Relaxed point defects in Al3PS5Cu2Cd (P-4)

Each is one defect in a periodic cell, named by the atoms that it adds and removes. Nearby atoms may have rearranged, and its site needn't be the most stable one. Unless it was free, the lattice is the bulk crystal's, which may come from another functional.

One interstitial P atom (Al24Cd8Cu16P9S40, charge -2, atomic moments summing to 0.6 μB), loosely relaxed in r2SCAN:
97
Lattice="7.624 7.624 0 -7.624 7.624 0 0 0 16.3333" pbc="T T T"
Al -1.943 1.945 0.012
Al -1.917 5.714 0.001
Al 1.895 9.55 0.041
Al 1.85 5.697 0.078
Al -1.93 9.563 0.051
Al 1.847 13.256 0.072
S -3.822 5.705 1.215
S 3.806 5.697 1.219
S -3.863 9.531 1.27
S 3.808 9.53 1.29
P -0.016 1.902 1.373
P -0.006 9.526 1.421
P -0.074 5.826 1.47
P -0.074 13.195 1.47
Cu -3.666 3.839 2.513
Cu 3.642 3.833 2.515
Cu -3.972 7.585 2.491
Cu 3.954 7.581 2.497
Al -0.065 3.851 2.704
Al 7.558 7.561 2.688
Al -0.055 7.82 3.078
Al -0.054 11.216 3.088
S 1.822 3.819 3.924
S 2.126 7.401 3.852
S -5.797 7.59 3.907
S -2.198 7.559 3.905
S -2.195 11.478 3.91
S 2.124 11.638 3.856
S -1.921 3.782 4.001
S 5.702 7.633 3.993
S 0.129 9.513 4.854
Cu 2.363 9.521 4.912
Cu 1.468 1.885 5.083
Al -2.229 9.52 5.157
Cu -1.883 5.74 5.269
Al 1.975 5.659 5.256
Al -5.649 5.755 5.254
Al 5.682 9.519 5.263
Cu -1.88 13.302 5.268
S -4.286 9.52 6.277
S 0.09 5.763 6.511
S 0.092 13.26 6.509
S -0.186 1.902 6.63
S 3.819 5.634 6.565
S -3.807 5.768 6.567
S 3.841 9.527 6.565
P -1.309 9.535 7.295
Cd -3.593 7.844 8.084
Cd -3.598 11.191 8.104
Cd -3.786 3.862 8.201
Cd 0.068 3.878 8.206
Cd 3.838 7.554 8.17
Cd 0.048 7.685 8.192
Cd 0.057 11.361 8.226
Cd 0.072 15.158 8.176
S 2.008 3.767 9.814
S 1.945 7.635 9.843
S 5.752 7.58 9.823
S -5.613 7.665 9.773
S -1.874 3.81 9.87
S 1.949 11.422 9.893
S -1.896 7.508 9.973
S -1.898 11.506 10.005
Cu 1.921 5.68 11.121
Cu -5.701 5.79 11.126
Al -5.706 9.511 11.056
Al 1.926 9.51 11.094
Cu 5.729 9.489 11.132
Al -1.924 5.661 11.168
Al 5.703 5.757 11.156
Cu -1.923 9.501 11.176
S 0.05 1.915 12.375
S -3.808 5.655 12.444
S -0.008 5.678 12.407
S 3.825 5.72 12.433
S -3.878 9.522 12.415
S 0.054 9.538 12.384
S 3.795 9.524 12.399
S -0.012 13.35 12.401
Al 0.002 0.01 13.623
Al -3.838 7.598 13.634
Al -0.001 7.622 13.607
Al 3.791 7.623 13.656
Cu -0.003 3.797 13.768
Cu 3.776 3.801 13.778
Cu -0.005 11.434 13.755
Cu 3.786 11.39 13.802
P -5.744 7.574 15.013
P 1.878 7.607 15.007
P 5.719 7.63 14.991
P -1.912 7.657 14.967
S -1.923 11.394 15.024
S -1.91 3.81 15.051
S 1.878 3.835 15.076
S 1.879 11.412 15.066
Al 1.903 1.932 16.321
Al -1.916 13.261 16.331

One interstitial Cd atom (Al24Cd9Cu16P8S40, charge +2), loosely relaxed in r2SCAN:
97
Lattice="7.624 7.624 0 -7.624 7.624 0 0 0 16.3333" pbc="T T T"
Al -5.685 5.71 0.032
Al 5.633 9.566 0.032
S 3.745 5.831 1.248
S -3.902 9.405 1.25
S -3.839 5.696 1.329
S 3.761 9.544 1.329
P -0.035 1.907 1.388
P -0.095 5.701 1.376
P -0.021 9.521 1.382
P -0.081 13.326 1.382
Cu 3.764 11.433 2.634
Cd 3.752 3.813 2.732
Cu -3.866 7.568 2.654
Cu 3.756 7.673 2.657
Al -0.137 3.808 2.755
Al -0.058 7.581 2.768
Al 7.563 7.642 2.775
Al 0.028 11.421 2.798
S -2.009 3.778 4.004
S -5.764 7.571 3.976
S 1.856 7.587 3.983
S 5.647 7.643 3.986
S -1.967 7.657 3.982
S 1.911 11.452 4.009
S 1.686 3.831 4.135
S -1.809 11.408 4.132
Cu 1.808 1.814 5.316
Cu -1.947 5.721 5.254
Cu 5.702 5.789 5.335
Cu 1.832 9.511 5.267
Al 5.661 9.524 5.296
Al 1.855 13.332 5.303
Al 1.786 5.774 5.361
Al -1.908 9.463 5.365
S -3.879 5.706 6.512
S 3.718 5.707 6.504
S -3.842 9.526 6.504
S 3.771 9.527 6.51
S -0.113 1.895 6.572
S -0.072 5.725 6.592
S -0.051 9.502 6.596
S 0.006 13.333 6.578
Cd -0.067 3.798 8.231
Cd 3.748 3.805 8.189
Cd -3.881 7.608 8.172
Cd 3.758 7.625 8.17
Cd 7.563 7.618 8.219
Cd -0.055 11.428 8.233
Cd 3.757 11.429 8.189
Cd -0.053 7.609 8.258
S -1.99 7.579 9.834
S 1.875 7.649 9.844
S 5.647 7.579 9.831
S -5.769 7.653 9.831
S -1.978 3.809 9.867
S 1.856 3.796 9.859
S -1.978 11.436 9.856
S 1.861 11.42 9.864
Al 1.844 1.901 11.071
Al -1.967 5.706 11.076
Cu 1.833 5.731 11.137
Al 5.658 5.706 11.068
Cu -1.962 9.495 11.123
Al 1.854 9.528 11.075
Cu 5.666 9.491 11.138
Cu 1.834 13.364 11.129
S -0.023 1.923 12.378
S -3.847 5.698 12.36
S -0.096 5.687 12.378
S 3.785 5.701 12.36
S -3.901 9.534 12.358
S -0.029 9.546 12.369
S 3.724 9.535 12.368
S -0.096 13.315 12.377
Cu 3.626 3.809 13.634
Al -3.872 7.616 13.567
Al -0.06 7.617 13.567
Al 3.753 7.616 13.57
Al 7.567 7.622 13.573
Cu -3.756 3.806 13.651
Cu -0.067 11.429 13.704
Cu -0.072 3.804 13.755
P -1.967 7.623 14.946
P 1.845 7.591 14.945
P 5.658 7.671 14.946
S 1.844 3.818 15.045
P -5.773 7.588 14.953
S -2.073 11.421 15.031
S 1.934 11.439 15.031
S -1.966 3.792 15.054
Cu -0.07 11.409 16.245
Al 1.834 1.917 16.279
Al -2.008 5.68 16.31
Al 1.825 5.686 16.321
Al 5.605 5.746 16.279
Al -2.009 9.503 16.328
Al 1.954 9.507 16.316

One interstitial Al atom (Al25Cd8Cu16P8S40, charge +3), loosely relaxed in r2SCAN:
97
Lattice="7.624 7.624 0 -7.624 7.624 0 0 0 16.3333" pbc="T T T"
Al 1.892 5.682 0.007
Al -2.042 9.577 -0.002
Al 1.893 13.297 0.004
S 3.688 9.541 1.203
S -3.859 5.686 1.322
S 3.765 5.726 1.324
S -3.908 9.539 1.314
P -0.055 9.539 1.335
P -0.027 1.916 1.378
P -0.073 5.712 1.366
P -0.07 13.333 1.365
Cu 3.733 3.816 2.596
Cu -3.886 7.614 2.57
Cu 3.779 7.654 2.57
Cu 5.584 9.536 2.587
Cu 3.783 11.402 2.6
Al -0.116 7.636 2.667
Al -0.117 11.425 2.684
Al 0.007 15.217 2.733
Al 0.004 3.845 2.752
S -1.988 7.656 3.94
S -1.948 3.807 4.037
S 1.887 3.848 4.003
S -5.734 7.579 3.99
S 1.861 7.647 3.979
S 5.68 7.635 4.025
S -1.989 11.411 3.951
S 1.86 11.414 3.984
Al -1.984 9.531 5.198
Al -1.905 1.907 5.324
Cu 1.846 1.894 5.272
Al 1.846 5.68 5.318
Cu -1.95 5.835 5.312
Al 1.845 9.531 5.261
Cu -1.958 13.244 5.312
Al 1.847 13.374 5.318
S -3.888 5.687 6.512
S -0.026 5.719 6.538
S 3.733 5.73 6.516
S -3.805 9.537 6.494
S -0.04 9.536 6.51
S 3.727 9.534 6.511
S -0.028 13.325 6.535
S -0.077 1.914 6.576
Cd 3.751 3.794 8.201
Cd -3.874 7.636 8.168
Cd 7.578 7.614 8.221
Cd -0.048 3.821 8.251
Cd -3.885 3.895 8.286
Cd 3.739 7.542 8.261
Cd -0.052 7.554 8.255
Cd -0.052 11.51 8.281
S -1.982 7.594 9.814
S 5.663 7.588 9.826
S -5.757 7.658 9.819
S -1.963 3.81 9.867
S 1.864 3.803 9.862
S 1.843 7.667 9.854
S -1.977 11.434 9.857
S 1.843 11.424 9.891
Al 1.858 1.903 11.092
Al -1.967 5.721 11.09
Cu 1.84 5.736 11.148
Al 5.658 5.711 11.096
Cu -1.964 9.494 11.146
Al 1.839 9.533 11.131
Cu 1.849 13.386 11.149
Cu 5.666 9.492 11.151
S -0.02 1.921 12.375
S -3.837 5.702 12.367
S -0.098 5.694 12.37
S 3.781 5.697 12.367
S -3.896 9.546 12.377
S -0.042 9.542 12.395
S 3.728 9.548 12.378
S -0.089 13.316 12.37
Al -3.871 7.621 13.583
Al -0.08 7.608 13.595
Al 3.754 7.619 13.576
Al 7.575 7.615 13.58
Cu -0.056 3.809 13.737
Cu 3.735 3.81 13.734
Cu 3.752 11.442 13.729
Cu -0.094 11.438 13.753
P 1.844 7.584 14.946
P 5.664 7.63 14.95
S -1.968 3.827 15.012
S 1.844 3.831 15.034
P -5.773 7.594 14.967
P -1.984 7.65 14.977
S -1.996 11.434 15.038
S 1.84 11.468 14.999
Al 1.803 9.569 16.205
Al 5.628 9.577 16.24
Al 1.916 1.939 16.262
Al -2.013 5.693 16.305
Al 5.612 5.688 16.307

S in place of one Cu atom (Al24Cd8Cu15P8S41, charge +1), loosely relaxed in r2SCAN:
96
Lattice="7.624 7.624 0 -7.624 7.624 0 0 0 16.3333" pbc="T T T"
Al -5.657 9.487 0.006
Al -1.941 9.572 0.034
Al 1.937 13.3 0.04
Al 1.947 5.705 0.061
Al -1.959 5.794 0.063
Al 5.683 9.428 0.083
S -3.828 5.734 1.349
S 3.841 5.721 1.318
S -3.816 9.531 1.323
S 3.793 9.534 1.309
P 0.033 1.905 1.367
P -0.02 5.71 1.393
P 0.023 9.531 1.37
P -0.028 13.333 1.368
Cu -3.813 3.813 2.617
Cu 3.817 3.816 2.613
Cu -3.812 7.639 2.635
Cu 3.815 7.623 2.614
Al 0.002 11.434 2.747
Al 0.001 15.235 2.748
Al -0.003 3.806 2.764
Al 0.007 7.628 2.755
S -1.922 3.772 3.965
S 1.922 3.837 3.96
S -5.71 7.598 3.972
S 1.927 7.597 3.968
S 5.704 7.648 3.962
S -1.911 7.65 3.972
S -1.916 11.405 3.959
S 1.92 11.455 3.96
Cu 1.876 1.91 5.235
Cu -1.874 5.71 5.231
Cu 1.893 9.53 5.237
Cu -1.885 13.337 5.232
Al 1.898 13.331 5.247
Al -1.893 1.899 5.259
Al 1.904 5.711 5.252
Al -1.894 9.535 5.253
S -0.035 1.911 6.529
S -3.829 5.687 6.462
S 0.043 5.7 6.52
S 3.794 5.695 6.476
S -3.792 9.548 6.463
S -0.031 9.535 6.518
S 3.838 9.525 6.479
S 0.038 13.326 6.513
Cd -3.798 3.8 8.148
Cd -3.81 7.62 8.071
Cd 0.003 7.619 8.144
Cd 3.831 7.606 8.113
Cd 0.007 3.808 8.193
Cd -7.609 7.612 8.155
Cd -3.807 11.424 8.153
Cd 0.014 11.434 8.177
S -1.912 3.822 9.838
S 1.925 3.753 9.833
S -5.673 7.607 9.755
S -1.931 7.622 9.754
S 5.715 7.571 9.777
S 1.927 7.664 9.78
S -1.903 11.443 9.818
S 1.928 11.404 9.826
Cu 1.953 5.746 11.043
Al -1.936 5.75 10.987
Al -5.72 9.456 11.037
Al -1.878 13.334 11.034
Cu -5.714 5.72 11.097
Cu -1.895 9.516 11.099
Al 1.912 9.524 11.058
Cu 5.75 9.481 11.098
S -0.001 5.871 12.179
S 0.065 1.804 12.299
S -3.762 5.705 12.345
S 3.87 5.696 12.336
S -3.836 9.519 12.339
S 3.798 9.528 12.344
S 0.038 9.575 12.36
S -0.021 13.281 12.352
Al 0.029 15.213 13.546
Al -3.812 7.622 13.581
Al 3.817 7.612 13.574
Al -0.007 7.662 13.582
Cu -3.779 11.419 13.712
Cu 3.722 11.432 13.678
Cu 0 11.434 13.762
S -0.295 4.335 14.362
P 1.91 7.584 14.949
P 5.73 7.616 14.935
P -5.707 7.568 14.961
P -1.915 7.671 14.961
S -1.918 11.425 15.023
S 1.908 11.431 15.045
S 2.069 3.803 15.109
S -2.168 3.819 15.189
Al 5.679 5.688 16.318
Al 1.939 9.528 16.315

S in place of one Al atom (Al23Cd8Cu16P8S41, charge +1, atomic moments summing to 1.5 μB), relaxed in r2SCAN:
96
Lattice="7.624 7.624 0 -7.624 7.624 0 0 0 16.3333" pbc="T T T"
Al -1.929 9.561 0.019
Al 1.936 13.31 0.019
P 0.026 1.981 1.216
P -0.018 5.642 1.217
S -3.809 5.691 1.311
S 3.843 5.703 1.298
S 3.788 9.542 1.298
S -3.808 9.556 1.311
P 0.025 9.488 1.372
P -0.019 13.382 1.372
S -0.011 3.811 2.338
Cu -3.811 7.624 2.579
Cu 3.813 7.623 2.58
Al 0.002 11.435 2.724
Cu 3.748 11.41 2.679
Cu -3.746 11.459 2.684
Al 0.002 0.069 2.756
Al 0.005 7.554 2.757
S 1.927 7.546 3.952
S -5.698 7.617 3.964
S -1.923 7.631 3.963
S 5.702 7.701 3.95
S -1.865 11.428 3.996
S 1.867 11.444 3.996
S -2.214 3.823 4.136
S 2.213 3.801 4.134
Cu 1.855 9.482 5.239
Cu -1.852 13.389 5.239
Cu -1.943 5.693 5.286
Al 1.968 5.695 5.301
Al -1.874 9.522 5.253
Al 5.66 9.549 5.301
Cu -5.679 9.558 5.288
Al 1.878 13.349 5.254
S -0.057 1.918 6.516
S -3.878 5.729 6.525
S 0.059 5.705 6.514
S 3.858 5.747 6.532
S -3.741 9.516 6.525
S -0.038 9.525 6.542
S 3.77 9.497 6.531
S 0.041 13.346 6.542
Cd -0.003 0.021 8.171
Cd 0.001 3.812 8.191
Cd -3.812 7.622 8.198
Cd 0.004 7.601 8.169
Cd 3.811 7.622 8.216
Cd 0 11.436 8.198
Cd 3.796 11.415 8.177
Cd -3.79 11.452 8.178
S -1.915 3.829 9.836
S 1.919 3.794 9.835
S -1.898 7.588 9.818
S 5.731 7.593 9.829
S -5.723 7.658 9.819
S 1.892 7.654 9.829
S 1.905 11.418 9.852
S -1.901 11.451 9.856
Al 1.908 1.907 11.068
Cu -5.725 5.738 11.121
Al -1.905 5.717 11.068
Cu 1.903 5.727 11.121
Cu -1.891 9.505 11.123
Al 1.896 9.526 11.076
Cu 5.723 9.521 11.121
Al -1.891 13.345 11.078
S 0.036 1.929 12.37
S -3.783 5.702 12.353
S -0.033 5.696 12.37
S 3.849 5.696 12.351
S -3.837 9.546 12.351
S 0.032 9.546 12.384
S 3.778 9.548 12.354
S -0.025 13.325 12.383
Al 0.004 0.008 13.586
Al -3.81 7.625 13.559
Al 0.001 7.615 13.588
Al 3.814 7.622 13.552
Cu 0.002 3.812 13.737
Cu -3.762 11.434 13.714
Cu 0.001 11.436 13.75
Cu 3.767 11.436 13.713
P 1.923 7.605 14.949
P 5.705 7.645 14.946
S -1.939 3.799 14.976
S 1.944 3.824 14.976
P -5.702 7.595 14.953
P -1.918 7.651 14.954
S 1.899 11.449 15.049
S -1.895 11.423 15.051
Al -2.025 5.671 16.24
Al -5.59 9.575 16.24
Al 2.022 5.666 16.279
Al 5.693 5.696 16.303
Al 1.938 9.554 16.305
Al 5.61 9.581 16.279

P in place of one Cu atom (Al24Cd8Cu15P9S40, charge +2), relaxed in r2SCAN:
96
Lattice="7.624 7.624 0 -7.624 7.624 0 0 0 16.3333" pbc="T T T"
Al -1.931 5.785 0.027
Al -5.69 9.469 0.019
Al -1.943 9.591 0.047
Al 1.944 13.282 0.046
Al 1.916 5.778 0.075
Al 5.712 9.471 0.075
S -3.783 5.69 1.304
S 3.805 5.693 1.301
S -3.842 9.559 1.304
S 3.821 9.555 1.3
P 0.035 1.902 1.39
P -0.03 5.72 1.396
P 0.028 9.55 1.367
P -0.028 13.325 1.366
Cu -3.803 3.809 2.641
Cu 3.804 3.814 2.645
Cu -3.812 7.624 2.586
Cu 3.812 7.624 2.587
Al 0 3.809 2.777
Al 0.002 7.653 2.758
Al 0.002 11.438 2.766
Al 0.001 15.221 2.758
S -1.915 3.783 3.979
S 1.915 3.84 3.979
S -5.695 7.589 3.957
S 1.929 7.598 3.959
S 5.697 7.648 3.958
S -1.927 7.659 3.955
S -1.922 11.41 3.968
S 1.925 11.46 3.97
Cu 1.879 1.893 5.234
Cu -1.881 5.73 5.232
Cu 1.893 9.526 5.239
Cu -1.892 13.344 5.237
Al -1.899 1.899 5.261
Al 1.902 5.722 5.262
Al -1.905 9.536 5.258
Al 1.908 13.334 5.258
S -0.035 1.904 6.528
S -3.821 5.695 6.481
S 0.036 5.718 6.526
S 3.79 5.71 6.489
S -3.8 9.547 6.479
S -0.035 9.542 6.514
S 3.837 9.533 6.488
S 0.037 13.328 6.513
Cd -3.807 7.621 8.092
Cd 0.005 7.638 8.147
Cd 3.808 7.621 8.125
Cd -0.001 15.231 8.148
Cd -3.784 3.803 8.159
Cd -0.001 3.812 8.168
Cd 3.785 3.816 8.158
Cd -0.001 11.436 8.178
S -5.694 7.613 9.78
S -1.921 7.627 9.785
S 5.709 7.577 9.795
S 1.913 7.663 9.802
S 1.93 11.413 9.82
S -1.93 11.454 9.821
S -1.885 3.841 9.873
S 1.886 3.774 9.87
Al -1.948 5.769 11.016
Al -5.674 9.469 11.014
Cu -5.708 5.711 11.106
Cu 1.911 5.747 11.1
Cu -1.912 9.533 11.106
Al 1.909 9.536 11.051
Cu 5.707 9.488 11.096
Al -1.907 13.333 11.05
S 0.018 1.682 12.301
S -0.015 5.927 12.321
S 0.028 9.62 12.35
S -0.025 13.245 12.347
S -3.768 5.709 12.366
S 3.841 5.702 12.359
S -3.853 9.539 12.365
S 3.783 9.544 12.362
Al -3.813 7.625 13.585
Al 3.816 7.623 13.572
Al 0.001 7.786 13.641
Al 0.002 15.086 13.631
Cu -3.784 3.815 13.727
P -0.009 3.818 13.711
Cu 3.786 3.811 13.729
Cu 0 11.435 13.801
S -1.89 3.796 15.034
S 1.886 3.838 15.026
P -5.708 7.563 14.97
P 1.924 7.631 14.966
P 5.707 7.62 14.964
P -1.919 7.685 14.971
S -1.951 11.426 15.031
S 1.952 11.446 15.03
Al 5.668 5.676 16.33
Al 1.957 9.575 16.331

P in place of one Cu atom (Al24Cd8Cu15P9S40, charge +1, atomic moments summing to 0.5 μB), loosely relaxed in r2SCAN:
96
Lattice="7.624 7.624 0 -7.624 7.624 0 0 0 16.3333" pbc="T T T"
Al -1.953 5.753 0.038
Al -1.928 9.555 0.03
Al 1.936 13.267 0.029
Al 1.946 5.728 0.081
Al -5.663 9.425 0.062
Al 5.694 9.454 0.088
S -3.813 5.706 1.322
S 3.842 5.709 1.32
S -3.803 9.517 1.33
S 3.798 9.525 1.311
P 0.029 1.878 1.406
P -0.024 5.707 1.389
P 0.036 9.523 1.365
P -0.027 13.318 1.367
Cu -3.808 7.611 2.626
Cu 3.814 7.619 2.614
Cu -3.812 11.432 2.618
Cu 3.814 11.428 2.616
Al 0.002 11.422 2.746
Al 0.003 3.801 2.766
Al 0.003 7.627 2.755
Al 0 15.207 2.766
S -1.918 3.772 3.964
S 1.921 3.835 3.967
S -5.701 7.579 3.971
S -1.913 7.642 3.974
S 1.922 7.587 3.968
S 5.701 7.64 3.969
S -1.916 11.404 3.958
S 1.919 11.452 3.96
Cu 1.86 1.895 5.227
Cu -1.876 5.705 5.237
Al -1.898 9.533 5.25
Cu 1.883 9.523 5.233
Cu -1.885 13.33 5.237
Al -1.895 1.898 5.256
Al 1.9 5.71 5.262
Al 1.895 13.321 5.255
S -3.803 9.558 6.45
S -0.042 1.905 6.533
S -3.833 5.693 6.468
S 0.039 5.705 6.529
S 3.794 5.701 6.482
S -0.037 9.54 6.517
S 3.834 9.537 6.469
S 0.035 13.324 6.523
Cd -3.87 7.636 8.064
Cd 3.838 7.627 8.107
Cd 3.814 11.424 8.149
Cd -0.003 3.809 8.19
Cd -0.008 7.628 8.156
Cd -3.815 11.427 8.157
Cd 0.001 11.429 8.189
Cd -0.006 15.232 8.163
S -1.98 7.656 9.723
S -1.92 3.846 9.837
S 1.911 3.772 9.837
S -5.711 7.636 9.791
S 5.707 7.591 9.803
S 1.936 7.696 9.756
S 1.922 11.426 9.83
S -1.918 11.461 9.831
Al -1.967 5.793 10.963
Cu 1.972 5.758 11.024
Cu -5.72 5.728 11.111
Al 5.721 5.722 11.058
Al -5.718 9.495 11.052
Cu -1.907 9.523 11.104
Al 1.909 9.538 11.052
Cu 5.734 9.507 11.111
S -0.028 5.954 12.116
S 0.032 1.841 12.337
S -3.768 5.704 12.35
S 0.032 9.615 12.349
S 3.84 5.696 12.356
S -3.849 9.533 12.36
S 3.786 9.533 12.353
S -0.031 13.307 12.363
Al -3.811 7.617 13.579
Al 3.81 7.616 13.577
Al -0.011 7.7 13.555
Al 0.005 15.211 13.59
Cu -3.806 11.422 13.719
Cu 3.812 11.429 13.703
Cu 0.004 11.451 13.769
P 0.013 4.222 14.108
P 1.899 7.58 14.943
P -5.705 7.553 14.967
P -1.906 7.648 14.952
P 5.71 7.616 14.961
S -1.926 11.404 15.031
S 1.937 11.422 15.029
S -1.987 3.777 15.13
S 2.017 3.768 15.165
Al 1.951 9.534 16.308
Al -1.944 13.287 16.313

Cu in place of one S atom (Al24Cd8Cu17P8S39, charge +1), relaxed in r2SCAN:
96
Lattice="7.624 7.624 0 -7.624 7.624 0 0 0 16.3333" pbc="T T T"
Al -1.941 1.949 0.016
Al -5.673 5.677 0.021
Al 1.95 5.668 0.022
Al -1.911 9.573 0.023
S -3.792 5.713 1.317
S 3.83 5.696 1.318
S -3.809 9.538 1.296
S 3.807 9.54 1.314
P 0.027 1.911 1.372
P -0.013 5.706 1.383
P 0.05 9.533 1.389
P -0.015 13.331 1.377
Cu -3.805 3.813 2.619
Cu -3.781 7.638 2.585
Cu 3.817 7.621 2.594
Cu -3.781 11.415 2.611
Al -0.018 3.806 2.743
Al 0.028 7.616 2.74
Al 7.597 7.62 2.72
Al 0.029 11.438 2.753
S -1.923 3.783 3.993
S 1.948 3.816 3.993
S -5.686 7.599 3.962
S -1.91 7.644 3.976
S 1.941 7.573 3.989
S 5.694 7.651 3.983
S -1.907 11.41 3.987
S 1.939 11.481 3.997
Cu 1.316 1.884 4.965
Al -1.789 9.523 5.236
Cu 1.89 9.526 5.233
Al -5.712 5.723 5.298
Cu -1.9 5.719 5.262
Al 1.911 5.71 5.301
Al 5.652 9.528 5.275
Cu -1.897 13.344 5.261
Cu -4.143 9.614 5.974
S 3.799 5.587 6.537
S 0.039 5.704 6.537
S -3.827 5.843 6.536
S 3.793 9.542 6.539
S 0.04 13.339 6.537
S -0.152 1.908 6.63
S -0.016 9.533 6.565
Cd -3.791 7.975 7.991
Cd 3.831 7.566 8.14
Cd -3.789 11.146 8.083
Cd -3.797 3.886 8.166
Cd 0.012 7.604 8.206
Cd 0.013 11.452 8.228
Cd 0.03 15.189 8.243
Cd 0.019 3.865 8.262
S 1.978 3.776 9.828
S -1.956 7.617 9.751
S 5.71 7.584 9.816
S -5.618 7.676 9.769
S 1.935 7.655 9.805
S -1.934 11.432 9.818
S 1.934 11.423 9.847
S -1.918 3.842 9.853
Al -1.922 5.757 11.049
Cu 1.909 5.721 11.103
Al 5.706 5.705 11.064
Cu -5.698 5.765 11.105
Al -5.696 9.515 11.083
Cu -1.879 9.496 11.121
Al 1.921 9.524 11.073
Cu 5.724 9.513 11.126
S -0.037 5.71 12.341
S -0.02 13.324 12.34
S 0.046 1.917 12.362
S -3.77 5.712 12.367
S 3.845 5.699 12.364
S -3.823 9.541 12.372
S 0.048 9.543 12.37
S 3.789 9.542 12.368
Al -7.617 7.615 13.587
Al -3.8 7.626 13.599
Al 0.014 7.619 13.595
Al 3.823 7.621 13.589
Cu -3.809 3.813 13.736
Cu -0.001 3.82 13.738
Cu -3.806 11.433 13.741
Cu 0.006 11.442 13.743
S -1.908 3.805 15.036
S 1.914 3.822 15.03
P -5.709 7.599 14.969
P -1.895 7.649 14.974
P 1.923 7.59 14.972
P 5.726 7.645 14.97
S -1.904 11.426 15.036
S 1.919 11.449 15.038
Al -1.941 5.687 16.317
Al 5.681 5.684 16.315
Al -5.668 9.563 16.307
Al 1.962 9.56 16.309

Cu in place of one S atom (Al24Cd8Cu17P8S39, charge -3), loosely relaxed in r2SCAN:
96
Lattice="7.624 7.624 0 -7.624 7.624 0 0 0 16.3333" pbc="T T T"
Al -5.686 5.708 0.046
Al 1.932 5.628 0.051
Al -1.849 5.653 0.063
Al -1.89 9.569 0.068
Al -1.862 13.334 0.052
P 0.026 1.904 1.236
S -3.776 5.716 1.281
S 3.845 5.694 1.282
S -3.815 9.541 1.288
S 3.817 9.536 1.288
P 0.091 9.526 1.393
P 0.061 5.543 1.482
P 0.049 13.463 1.453
Cu -3.716 7.621 2.585
Cu 3.765 7.593 2.576
Cu -3.695 11.438 2.611
Cu 3.774 11.458 2.596
Al 0.109 7.537 2.709
Al 0.113 11.5 2.72
Al -0.004 0.299 2.956
Al 0.012 3.434 3.025
S -1.798 7.575 3.867
S -1.779 11.474 3.884
S -2.022 3.878 3.982
S -5.564 7.581 4.016
S 1.966 7.569 4.033
S 5.594 7.559 3.964
S 1.97 11.469 4.035
S 2.13 3.796 4.105
Cu 0.855 1.851 4.725
Al -1.654 1.905 5.08
Al -2.095 9.513 5.095
Al -5.642 5.737 5.315
Al 1.998 5.688 5.338
Cu -1.91 5.771 5.298
Cu 1.901 9.521 5.346
Cu -1.883 13.302 5.286
Cu -4.355 9.742 5.59
S 3.933 9.555 6.445
S 0.085 5.676 6.549
S -0.145 9.525 6.46
S 3.846 5.57 6.631
S -3.809 5.912 6.624
S 0.087 13.35 6.555
S -0.132 1.888 6.795
Cd -3.97 8.261 7.826
Cd -4.008 10.96 8.02
Cd -3.78 3.844 8.093
Cd 3.857 7.643 8.073
Cd -0.063 7.66 8.133
Cd -0.069 11.376 8.156
Cd 0.078 3.859 8.319
Cd -7.538 7.54 8.317
S -2.019 7.594 9.706
S 5.689 7.579 9.84
S 1.912 7.677 9.758
S 1.906 11.406 9.805
S -1.989 11.461 9.794
S -1.941 3.853 9.866
S -5.628 7.635 9.904
S 1.92 3.843 10.01
Al -1.932 5.787 11.02
Cu -1.9 9.49 11.044
Al 1.901 9.523 11.042
Al -1.927 13.31 11.048
Al -5.715 9.516 11.112
Cu 5.716 9.521 11.122
Cu 1.904 13.318 11.136
Cu 1.895 5.832 11.163
S 0.019 1.91 12.4
S -3.762 5.707 12.377
S -0.071 5.747 12.369
S 3.848 5.694 12.383
S -3.803 9.526 12.391
S 0.027 9.545 12.354
S 3.761 9.529 12.374
S -0.053 13.307 12.368
Al -3.769 7.611 13.613
Al 0.005 7.643 13.613
Al 3.812 7.601 13.599
Al -0.001 15.229 13.6
Cu 0.004 3.829 13.745
Cu -3.741 11.417 13.749
Cu 3.808 11.436 13.736
Cu 0.006 11.429 13.753
P -5.691 7.592 14.94
S -1.915 3.823 15.02
S 1.95 3.824 14.988
P -1.872 7.634 15.025
P 1.916 7.572 14.985
P 5.711 7.636 14.965
S 1.918 11.461 15.049
S -1.869 11.436 15.092
Al -1.926 1.954 16.313
Al -5.665 9.562 16.27
Al 1.964 9.557 16.305
